Relaxed surfaces of LiAlCd2Te4 (I-42m)

Miller indices refer to the conventional cell with roughly a = 6.3 Å, c = 12.7 Å. A slab's termination, or an adsorbate's site, needn't be the most stable one. Unless it was free, the lattice is the bulk crystal's, which may come from another functional.

A (102) slab (5 Al, 10 Cd, 5 Li and 20 Te atoms), relaxed in r2SCAN+rVV10:
40
Lattice="6.3451 0 0 0 17.5864 0 0 0 23.4082" pbc="T T F"
Te 4.62 2.181 6.74
Te 4.804 6.683 6.923
Te 4.843 10.805 7.053
Te 4.493 15.307 7.082
Li 6.038 17.567 7.361
Cd 6.002 4.285 7.713
Cd 6.043 13.206 7.835
Al 6.009 8.669 7.855
Cd 3.478 2.071 9.239
Li 3.363 6.43 9.302
Al 3.267 15.351 9.35
Te 1.705 17.429 9.257
Te 1.657 8.604 9.452
Cd 3.319 10.888 9.455
Te 1.681 4.304 9.589
Te 1.761 13.199 9.626
Te 4.776 15.227 11.523
Cd 0.137 17.484 11.546
Te 4.854 2.159 11.746
Al 0.152 4.215 11.704
Te 4.854 6.27 11.662
Li 0.019 13.008 11.704
Cd 0.137 8.532 11.862
Te 4.776 10.789 11.885
Te 1.681 4.125 13.819
Te 1.761 12.817 13.782
Cd 3.319 15.127 13.953
Te 1.657 17.412 13.957
Li 3.363 1.999 14.106
Al 3.267 10.665 14.058
Cd 3.478 6.358 14.169
Te 1.705 8.587 14.152
Cd 6.043 12.81 15.573
Al 6.009 17.347 15.553
Cd 6.002 4.145 15.695
Li 6.038 8.449 16.047
Te 4.493 10.708 16.326
Te 4.843 15.211 16.355
Te 4.804 1.746 16.485
Te 4.62 6.248 16.668

A (001) slab (3 Al, 6 Cd, 3 Li and 12 Te atoms), relaxed in r2SCAN+rVV10:
24
Lattice="6.3451 0 0 0 6.3451 0 0 0 32.6431" pbc="T T F"
Cd 0 3.173 8.416
Te 4.378 1.432 8.453
Te 1.967 4.913 8.453
Li 0 0 9.921
Al 3.173 3.173 10.02
Te 1.581 1.661 11.476
Te 4.765 4.685 11.476
Cd 3.173 0 13.107
Cd 0 3.173 13.232
Te 4.784 1.521 14.865
Te 1.561 4.824 14.865
Al 0 0 16.322
Li 3.173 3.173 16.322
Te 1.561 1.521 17.778
Te 4.784 4.824 17.778
Cd 0 3.173 19.411
Cd 3.173 0 19.536
Te 4.765 1.661 21.167
Te 1.581 4.685 21.167
Al 3.173 3.173 22.623
Li 0 0 22.722
Te 1.967 1.432 24.19
Cd 0 3.173 24.227
Te 4.378 4.913 24.19

A (101) slab (6 Al, 12 Cd, 6 Li and 24 Te atoms), relaxed in r2SCAN+rVV10 with the first 26 atoms held:
48
Lattice="7.5624 0 0 -2.2386 11.5196 0 0 0 31.2606" pbc="T T F"
Cd 3.781 5.242 11.41
Cd -1.119 11.002 11.41
Te -0.18 1.872 12.019
Te 2.482 7.632 12.019
Li 4.901 1.23 12.817
Li 0 6.99 12.817
Te 3.781 3.537 13.615
Te -1.119 9.297 13.615
Cd 1.119 2.978 14.224
Cd 3.781 8.737 14.224
Te -0.244 5.313 14.9
Te 2.418 11.073 14.9
Al 4.901 4.725 15.63
Al 0 10.485 15.63
Te 1.119 1.188 16.361
Te 3.781 6.948 16.361
Cd 6.02 0.713 17.037
Cd 1.119 6.473 17.037
Te 4.721 3.103 17.646
Te -0.18 8.862 17.646
Li 2.239 2.46 18.444
Li 4.901 8.22 18.444
Te 1.119 4.767 19.242
Te 3.781 10.527 19.242
Cd 6.02 4.208 19.85
Cd 1.119 9.968 19.85
Li 7.3 0.17 7.555
Te 1.745 8.261 7.635
Te 6.508 2.667 7.707
Cd -0.505 7.599 8.942
Cd 4.199 2.063 9.078
Te 2.479 4.21 9.11
Te 5.182 9.687 9.257
Al 2.675 9.128 9.845
Al 0.127 3.427 9.904
Te -1.077 5.623 10.744
Te 1.584 11.397 10.705
Te 4.518 6.508 20.516
Te 1.953 0.767 20.57
Al 7.034 0.281 21.341
Al 2.117 5.844 21.431
Te 0.973 8.155 22.017
Te 6.063 2.553 22.147
Cd 3.299 2.521 22.252
Cd 5.751 8.195 22.254
Te 2.05 4.524 23.584
Te 4.933 10.428 23.582
Li 2.451 9.56 23.693

A (102) slab (8 Al, 16 Cd, 8 Li and 32 Te atoms), relaxed in r2SCAN+rVV10 with the first 20 atoms held:
64
Lattice="6.3451 0 0 0 17.5864 0 0 0 29.9974" pbc="T T F"
Te 4.797 2.135 11.773
Te 4.721 10.873 11.825
Te 1.548 4.06 13.779
Te 1.624 12.798 13.832
Li 3.173 1.925 13.9
Cd 3.173 6.322 13.9
Al 3.173 10.719 13.9
Cd 3.173 15.115 13.9
Te 1.624 8.639 13.969
Te 1.548 17.377 14.022
Te 4.797 1.716 16.028
Te 4.721 10.564 15.976
Cd 0 4.033 16.097
Li 0 8.429 16.097
Cd 0 12.826 16.097
Al 0 17.222 16.097
Te 4.721 6.294 16.218
Te 4.797 15.143 16.165
Te 1.624 8.22 18.225
Te 1.548 17.068 18.172
Te 4.499 2.197 6.764
Te 4.754 6.69 6.841
Te 4.75 10.845 7
Te 4.375 15.334 7.044
Li 5.93 17.584 7.381
Cd 5.92 4.29 7.7
Al 5.924 8.7 7.766
Cd 5.935 13.248 7.822
Li 3.26 6.435 9.188
Cd 3.403 2.054 9.284
Al 3.157 15.379 9.317
Te 1.584 17.448 9.295
Te 1.583 8.631 9.351
Cd 3.233 10.934 9.406
Te 1.594 4.305 9.587
Te 1.651 13.222 9.615
Te 4.759 6.289 11.55
Te 4.649 15.226 11.486
Cd 0.058 17.426 11.634
Al 0.023 4.214 11.665
Cd 0.002 8.579 11.712
Li 6.294 13.087 11.728
Cd 3.175 1.776 18.285
Al 3.196 6.14 18.332
Li 3.121 14.854 18.269
Te 1.587 4.066 18.448
Cd 3.23 10.515 18.363
Te 1.477 12.715 18.512
Te 4.766 6.049 20.41
Te 4.823 14.719 20.382
Te 4.755 1.723 20.646
Cd 0.06 17.007 20.591
Cd 0.231 8.301 20.713
Te 4.756 10.493 20.702
Al 6.329 12.562 20.68
Li 0.088 3.92 20.81
Al 2.751 1.654 22.232
Cd 2.762 14.693 22.175
Cd 2.747 6.065 22.298
Li 2.757 10.357 22.616
Te 1.202 12.607 22.954
Te 1.577 17.096 22.997
Te 1.581 3.664 23.156
Te 1.327 8.158 23.234
